Relaxed surfaces of SbGa19Sn5O40 (Cm)

Miller indices refer to the conventional cell with roughly a = 12.2 Å, b = 15.5 Å, c = 9.6 Å, beta = 123.6°. A slab's termination, or an adsorbate's site, needn't be the most stable one. Unless it was free, the lattice is the bulk crystal's, which may come from another functional.

A (20-1) slab (38 Ga, 80 O, 2 Sb and 10 Sn atoms), relaxed in r2SCAN with the first 54 atoms held:
130
Lattice="11.2024 0 0 0.3847 11.1958 0 0 0 26.8086" pbc="T T F"
O 6.878 0.209 11.136
O 0.445 6.866 11.136
O 4.686 2.396 11.152
O 2.556 4.601 11.152
Ga 4.976 0.48 11.317
Ga 2.78 2.686 11.336
Ga 0.65 4.957 11.317
Ga 9.751 7.2 11.316
Ga 7.53 9.498 11.316
O 2.873 0.618 11.375
O 0.717 2.85 11.375
O 9.788 5.073 11.412
O 5.406 9.608 11.412
O 9.674 0.721 11.534
O 7.633 7.375 11.487
O 1.053 9.643 11.534
O 7.573 2.975 11.62
O 5.438 5.254 11.609
O 3.233 7.467 11.62
Ga 10.797 1.839 12.471
Ga 2.209 10.728 12.471
Ga 8.714 4.08 12.577
Ga 6.565 6.343 12.616
Ga 4.377 8.569 12.577
O 5.157 0.622 13.248
O 0.799 5.133 13.248
O 0.578 0.559 13.315
O 2.877 2.78 13.332
O 9.877 7.394 13.258
O 7.729 9.617 13.258
O 9.864 3.014 13.543
O 3.351 9.754 13.543
O 7.713 5.269 13.561
O 5.531 7.527 13.561
Ga 4.173 1.812 14.232
Ga 1.954 4.108 14.232
Ga 10.999 6.312 14.228
Ga 8.857 8.558 14.248
Ga 6.686 10.775 14.228
O 5.309 2.947 15.142
O 3.127 5.205 15.142
O 7.439 0.658 15.216
O 0.913 7.412 15.216
O 9.986 9.649 15.253
Sb 1.01 0.976 15.391
O 9.922 5.359 15.437
O 7.811 7.547 15.436
O 5.696 9.732 15.437
O 3.418 0.67 15.494
Ga 10.014 3.286 15.513
O 0.787 3.393 15.494
Ga 7.876 5.461 15.502
Ga 5.728 7.684 15.502
Ga 3.628 9.896 15.513
O 4.385 2.095 7.208
O 2.245 4.311 7.208
O 11.3 6.558 7.168
O 6.942 11.068 7.168
O 8.95 8.647 7.38
Ga 5.588 1.089 8.014
Ga 3.456 3.34 8.047
Ga 1.28 5.548 8.014
Ga 10.353 7.769 8.034
Ga 8.12 10.08 8.034
Sb 7.222 6.978 8.985
O 6.705 2.187 9.122
O 4.6 4.445 9.141
O 2.416 6.626 9.122
O 11.473 8.9 9.053
O 9.289 11.161 9.053
O 4.515 0.081 9.344
O 2.374 2.294 9.345
O 0.236 4.51 9.344
O 9.393 6.688 9.393
O 7.006 9.158 9.393
Ga 2.51 0.288 9.507
O 0.582 0.562 9.485
Ga 0.374 2.499 9.507
O 9.649 2.774 9.493
O 3.104 9.548 9.493
Ga 9.445 4.689 9.575
O 7.533 4.932 9.592
O 5.188 7.359 9.592
Ga 5.01 9.278 9.575
Sn 8.216 1.469 10.272
Sn 1.75 8.161 10.272
Sn 10.768 10.404 10.256
Sn 6.059 3.686 10.369
Sn 3.892 5.929 10.369
O 9.417 9.099 11.022
O 10.226 1.338 15.713
O 8.142 3.555 15.706
O 5.996 5.793 15.674
O 3.833 8.015 15.706
O 1.688 10.174 15.713
Sn 4.637 4.481 16.434
Sn 6.788 2.224 16.491
Sn 2.456 6.707 16.491
Sn 11.477 8.911 16.557
Sn 9.3 11.164 16.557
O 3.249 3.139 17.164
Ga 3.526 1.193 17.334
Ga 1.313 3.483 17.334
Ga 10.332 5.665 17.32
Ga 8.153 7.878 17.314
Ga 6.016 10.131 17.32
O 5.447 0.887 17.392
O 1.074 5.413 17.392
O 10.091 7.604 17.368
O 7.946 9.824 17.368
O 10.46 3.674 17.535
O 8.305 5.877 17.484
O 6.159 8.098 17.484
O 4.031 10.328 17.535
O 1.54 1.488 17.699
O 8.274 1.517 17.698
O 6.106 3.753 17.652
O 3.961 5.974 17.652
O 1.801 8.217 17.698
O 10.885 10.518 17.667
Ga 9.401 2.615 18.818
Ga 7.232 4.832 18.784
Ga 5.078 7.062 18.784
Ga 2.936 9.306 18.818
Ga 0.403 0.389 18.881
O 8.405 3.824 19.628
O 6.268 6.056 19.608
O 4.11 8.269 19.628
O 10.552 1.57 19.654
O 1.931 10.492 19.654

A (010) slab (38 Ga, 80 O, 2 Sb and 10 Sn atoms), relaxed in r2SCAN with the first 52 atoms held:
130
Lattice="9.6758 0 0 -2.8204 10.1712 0 0 0 28.4417" pbc="T T F"
Ga 2.961 0.327 11.933
O 1.141 0.601 11.91
Ga 7.966 2.64 11.927
O -0.309 4.004 11.874
Sn 3.435 5.158 11.893
O 7.205 6.153 11.899
O 2.449 6.92 11.862
Ga -1.051 7.501 11.874
O 0.62 8.696 11.88
O 5.611 9.49 11.899
Ga 3.792 9.798 11.925
O 4.436 3.374 11.971
O 6.372 1.449 12.222
O 3.751 1.067 13.427
O 2.185 4.499 13.417
Ga 0.345 4.722 13.432
Ga 6.502 5.457 13.45
O -0.005 6.566 13.37
Ga 1.681 7.756 13.441
O -1.789 8.41 13.429
O 8.73 1.786 13.485
Ga 5.225 2.407 13.518
O 6.9 3.631 13.482
O 4.666 5.718 13.452
O 3.078 9.11 13.465
Sn 6.828 10.151 13.46
Ga -1.023 7.492 14.924
Ga 3.074 0.371 14.992
O 1.238 0.632 14.99
Ga 7.929 2.671 15
O 4.459 3.325 15.012
O -0.35 4.024 14.977
Sn 3.4 5.065 14.982
O 7.179 6.153 15.015
O 2.482 6.871 14.957
O 0.652 8.716 14.96
O 5.613 9.584 15.025
Ga 3.773 9.807 15.01
O 6.243 1.481 15.072
O 0.124 6.534 16.219
Sn 0.007 0.072 16.549
O 3.778 1.068 16.543
O 2.184 4.404 16.543
Ga 0.364 4.712 16.516
Ga 6.389 5.413 16.509
O 4.569 5.686 16.532
Ga 1.718 7.726 16.515
O -1.812 8.459 16.471
O 8.697 1.834 16.58
Ga 5.197 2.416 16.567
O 6.868 3.61 16.561
O 3.119 9.09 16.567
O 9.02 1.597 6.903
O 6.813 3.485 7.093
O -1.834 8.376 7.087
O 2.944 8.956 7.116
O 2.269 4.481 7.222
O 3.883 1.234 7.278
O 4.759 5.962 7.278
O 0.158 6.674 7.274
Sn 6.888 10.018 7.294
Ga 5.324 2.291 7.472
Ga 0.614 4.938 7.491
Ga 6.299 5.165 7.504
Ga 1.61 7.864 7.557
O 6.638 1.284 8.32
Ga 8.209 2.397 8.428
Sn 3.483 5.22 8.644
Ga 3.766 9.599 8.6
Ga 3.05 0.492 8.695
O -0.341 3.979 8.717
Ga -1.127 7.551 8.704
O 1.195 0.572 8.779
O 4.672 3.55 8.763
O 7.313 6.029 8.774
O 0.52 8.778 8.842
O 5.617 9.403 8.774
O 2.425 6.912 8.936
O 8.624 1.717 10.252
O 2.243 4.51 10.298
Ga 0.388 4.704 10.336
O 4.684 5.729 10.348
O -0.009 6.551 10.327
O -1.84 8.364 10.318
O 3.023 9.268 10.317
Sn 6.82 10.123 10.343
O 3.38 1.158 10.38
Sb 5.233 2.361 10.417
Ga 6.521 5.476 10.37
Ga 1.635 7.814 10.412
O 6.905 3.664 10.551
O 0.657 8.75 17.891
Ga 7.883 2.729 18.03
Sb -1.015 7.447 18.024
Ga 3.094 0.391 18.072
O 1.257 0.643 18.094
O 6.239 1.466 18.114
O 4.408 3.278 18.123
O -0.405 4.183 18.125
Sn 3.392 5.038 18.098
O 6.807 6.244 18.062
O 5.67 9.596 18.144
Ga 3.815 9.79 18.106
O 2.376 6.803 18.19
O 8.673 1.826 19.506
O 6.769 3.693 19.599
O 3.885 0.944 19.668
Ga 5.121 2.465 19.738
O 2.189 4.317 19.668
Ga 6.477 5.577 19.746
O 4.622 5.658 19.663
O -1.576 8.635 19.678
O 3.087 9.065 19.725
Sn 0.055 0.134 19.797
Ga 0.338 4.514 19.841
Ga 1.961 7.483 20.013
O 0.39 6.369 20.122
Ga 2.871 0.079 20.938
Ga 7.859 2.779 20.885
Ga -0.924 7.377 20.969
Ga 4.041 10.023 20.951
Sn 3.46 4.933 21.148
O 1.331 0.876 21.164
O 6.406 1.589 21.168
O 7.311 6.319 21.163
O 5.696 9.567 21.22
O -0.483 3.871 21.326
O 0.565 8.57 21.348
O 4.414 3.291 21.355
O 2.772 6.683 21.539

A (110) slab (38 Ga, 80 O, 2 Sb and 10 Sn atoms), relaxed in r2SCAN with the first 64 atoms held:
130
Lattice="9.6758 0 0 3.4277 9.2981 0 0 0 31.098" pbc="T T F"
O 9.367 0.896 11.423
Ga 10.049 2.584 11.665
O 2.226 2.468 11.842
O 9.67 6.137 11.786
O 4.436 0.47 11.897
Ga 8.653 7.945 11.861
Sn 3.435 4.13 12.157
O 12.158 7.633 12.399
Ga 7.966 0.106 12.535
O 4.666 5.742 12.541
O 6.987 2.001 12.558
Ga 6.502 5.598 12.759
O 7.179 7.288 13.032
O 9.367 3.484 13.113
Ga 10.021 5.18 13.364
O 9.799 8.505 13.372
O 2.185 5.046 13.543
Sb 5.129 1.273 13.671
O 4.436 3.22 13.694
Sn 3.4 6.666 13.925
O 8.57 0.925 14.204
Ga 7.966 2.782 14.284
O 6.9 4.626 14.305
O 4.569 8.303 14.252
Ga 6.389 8.134 14.469
O 3.352 0.6 14.702
O 9.326 6.092 14.793
Ga 10.04 7.757 15.059
Ga 5.225 3.986 15.349
O 11.859 7.611 15.332
O 6.372 2.378 15.443
O 4.459 5.739 15.398
Sn 13.064 9.275 15.655
O 8.73 3.619 15.851
Ga 7.929 5.372 15.939
O 1.141 1.652 15.982
O 6.868 7.192 16.007
Ga 2.961 1.522 16.224
O 3.751 3.177 16.421
O 9.271 8.801 16.381
Ga 6.612 1.132 16.806
O 8.432 0.942 17.049
O 6.243 4.781 16.975
Ga 5.197 6.544 17.01
O 4.456 8.331 17.101
Sn 9.648 2.61 17.349
O 8.697 6.236 17.504
O 10.914 4.248 17.64
Ga 7.906 8.001 17.605
O 3.44 0.492 17.704
Ga 3.074 4.107 17.859
O 3.778 5.786 18.125
O 5.898 2.045 18.224
Ga 6.593 3.72 18.485
O 6.244 7.326 18.639
O 8.433 3.61 18.68
Ga 5.197 9.132 18.701
O 1.031 1.633 18.79
Sn 9.683 5.247 18.962
O 8.697 8.803 19.18
Ga 4.502 1.285 19.344
O 3.473 3.081 19.371
O 10.945 6.841 19.381
Ga 3.12 6.727 19.555
Sn 6.652 5.3 7.14
O 2.302 0.028 7.32
O 7.867 7.08 7.342
O 10.241 3.238 7.506
Ga 1.47 1.559 7.767
O 2.963 5.104 7.797
O 10.383 8.716 7.832
Ga 9.564 7.177 7.992
O 9.529 1.06 8.612
O 7.865 4.504 8.598
O 5.561 6.463 8.589
Ga 8.767 2.815 8.709
Sn 6.707 8.213 8.677
Ga 1.671 4.254 8.764
O 2.468 2.514 9.05
Ga 3.8 6.112 8.974
O 4.615 0.498 9.115
O 10.246 5.964 9.158
Ga 6.481 0.363 9.289
O 7.141 2.074 9.533
O 3.004 7.607 9.668
Ga 3.735 9.229 9.99
O 7.955 7.232 10.147
O 9.67 3.642 10.21
Ga 8.589 5.383 10.183
O 5.583 9.134 10.173
Sn 3.428 1.478 10.454
O 2.665 5.18 10.556
Ga 11.326 6.872 10.837
O 4.694 3.097 10.875
O 10.323 8.659 10.854
Ga 6.538 2.975 11.026
O 7.173 4.684 11.317
O 3.831 8.38 19.818
O 6.128 4.603 20.026
Ga 6.683 6.36 20.162
O 2.866 0.588 20.308
Ga 1.944 2.39 20.347
O 8.507 6.203 20.345
O 10.5 4.169 20.599
Sn 9.71 7.877 20.664
O 7.609 0.078 21.142
O 5.217 1.956 21.123
O 3.282 5.747 21.099
Ga 9.469 0.012 21.289
O 10.142 1.684 21.471
O 5.98 7.245 21.59
Ga 5.824 3.656 21.664
Ga 6.689 8.911 21.917
Ga 9.218 3.136 22.082
O 2.722 3.253 22.117
O 8.541 8.715 22.081
O 7.466 2.795 22.193
O 10.598 6.79 22.17
Sb 11.477 5.003 22.268
Ga 4.463 6.412 22.503
Sn 6.429 0.976 22.68
O 3.635 8.14 22.673
O 5.32 4.875 22.851
Ga 3.634 2.097 23.2
O 2.699 0.594 23.289
O 10.018 4.233 23.251
Ga 11.672 7.693 23.48
O 2.769 5.948 23.724
O 5.285 2.12 23.833
O 10.889 9.203 24

A (001) slab (38 Ga, 80 O, 2 Sb and 10 Sn atoms), relaxed in r2SCAN with the first 50 atoms held:
130
Lattice="9.9098 0 0 -2.3189 9.6347 0 0 0 29.2542" pbc="T T F"
O 4.397 3.104 11.534
O 1.989 5.001 11.534
O 7.105 9.019 11.508
O 6.842 1.205 11.588
O -0.429 6.934 11.588
O 2.013 0.018 12.719
O -0.453 1.962 12.719
O 6.952 3.834 12.668
O 4.505 5.718 12.694
O 2.101 7.656 12.668
Sn 4.984 3.799 13.336
Sn 2.527 5.735 13.336
Sn 0.035 0.044 13.361
Sn 7.47 1.963 13.359
Sn 0.16 7.722 13.359
O 7.965 0.086 13.981
O 5.495 1.929 14.044
O 0.59 5.794 14.044
O -1.78 7.764 13.981
O 3.052 3.874 14.091
O 0.552 0.701 15.212
O 8.021 2.613 15.21
O 5.615 4.473 15.163
O 3.035 6.506 15.163
O 0.664 8.41 15.21
O 5.869 7.449 15.537
Ga 7.659 7.129 15.643
Ga 5.139 9.114 15.643
Ga 4.993 1.294 15.712
Ga 2.519 3.197 15.742
Ga 0.09 5.157 15.712
O 3.174 1.492 15.906
O 0.708 3.435 15.906
O 8.179 5.376 15.884
O 3.313 9.21 15.884
Ga 1.972 0.006 16.33
Ga -0.456 1.919 16.33
Sb 4.622 5.867 16.322
Ga 7.053 3.8 16.358
Ga 2.044 7.747 16.358
O 8.258 0.411 17.048
O -1.533 8.125 17.048
O 5.818 2.289 17.063
O 3.297 4.185 17.12
O 0.864 6.192 17.063
O 0.877 1.113 17.721
O 8.397 2.994 17.719
O 0.946 8.865 17.719
O 6.131 4.722 17.844
O 3.156 7.066 17.844
O 2.034 2.582 7
O 7.792 0.59 7.155
O 5.765 2.647 7.221
O 1.224 6.224 7.221
O -1.25 7.713 7.155
O 4.195 0.24 7.293
O -0.748 4.135 7.293
O 3.847 4.883 7.263
Ga 3.737 2.033 7.427
Ga 1.102 4.109 7.427
Ga 8.406 5.784 7.544
Ga 3.657 9.526 7.544
O 6.568 5.645 7.621
O 3.951 7.707 7.621
Sb 7.565 9.602 7.845
Ga 7.338 2.116 8.247
Ga 5.297 4.204 8.164
Ga 2.847 6.134 8.164
Ga 0.34 7.629 8.247
Ga 5.488 6.966 8.256
O 6.545 8.308 9.047
O 6.349 0.693 9.239
O 4.036 2.725 9.176
O 1.705 4.561 9.176
O -0.811 6.335 9.239
O 8.923 1.411 9.533
O 4.573 5.804 9.512
O -0.716 9.006 9.533
O 6.661 3.437 9.571
O 1.783 7.28 9.571
Ga 2.844 3.61 10.421
Ga 7.829 0.012 10.505
Ga 5.327 1.834 10.454
Ga 0.536 5.608 10.454
Ga -1.82 7.615 10.505
O 1.68 2.132 10.71
O 4.163 0.324 10.822
O -0.659 4.123 10.822
Ga 2.346 0.439 10.919
Ga -0.123 2.383 10.919
Ga 7.453 4.42 10.961
O 6.894 6.182 10.95
O 4.397 8.149 10.95
Ga 2.553 8.28 10.961
Ga 5.095 6.466 11.157
Ga 7.154 1.517 18.444
Ga -0.199 7.31 18.444
Ga 7.258 9.212 18.412
Ga 4.735 3.421 18.478
Ga 2.218 5.404 18.478
O 6.036 7.661 18.698
O 5.961 0.04 18.814
O 3.521 1.958 18.842
O 1.08 3.881 18.842
O -1.356 5.805 18.814
Ga 4.153 0.247 19.043
Ga 1.708 2.167 19.042
Ga -0.732 4.096 19.043
Ga 6.753 5.993 19.077
Ga 4.247 7.968 19.077
O 3.727 4.731 19.535
O 8.541 0.742 19.568
O 6.098 2.646 19.625
O 1.145 6.548 19.625
O -1.277 8.478 19.568
O 1.223 1.552 20.706
O 8.686 3.469 20.698
O 1.34 9.257 20.698
O 6.276 5.433 20.76
O 3.814 7.373 20.76
Sn 9.103 1.485 21.359
Sn 6.666 3.418 21.387
Sn 4.234 5.374 21.379
Sn 1.763 7.28 21.387
Sn -0.686 9.198 21.359
O 4.983 3.819 22.341
O 2.547 5.738 22.341
O 7.556 9.59 22.339
O 7.463 1.906 22.376
O 0.106 7.702 22.376
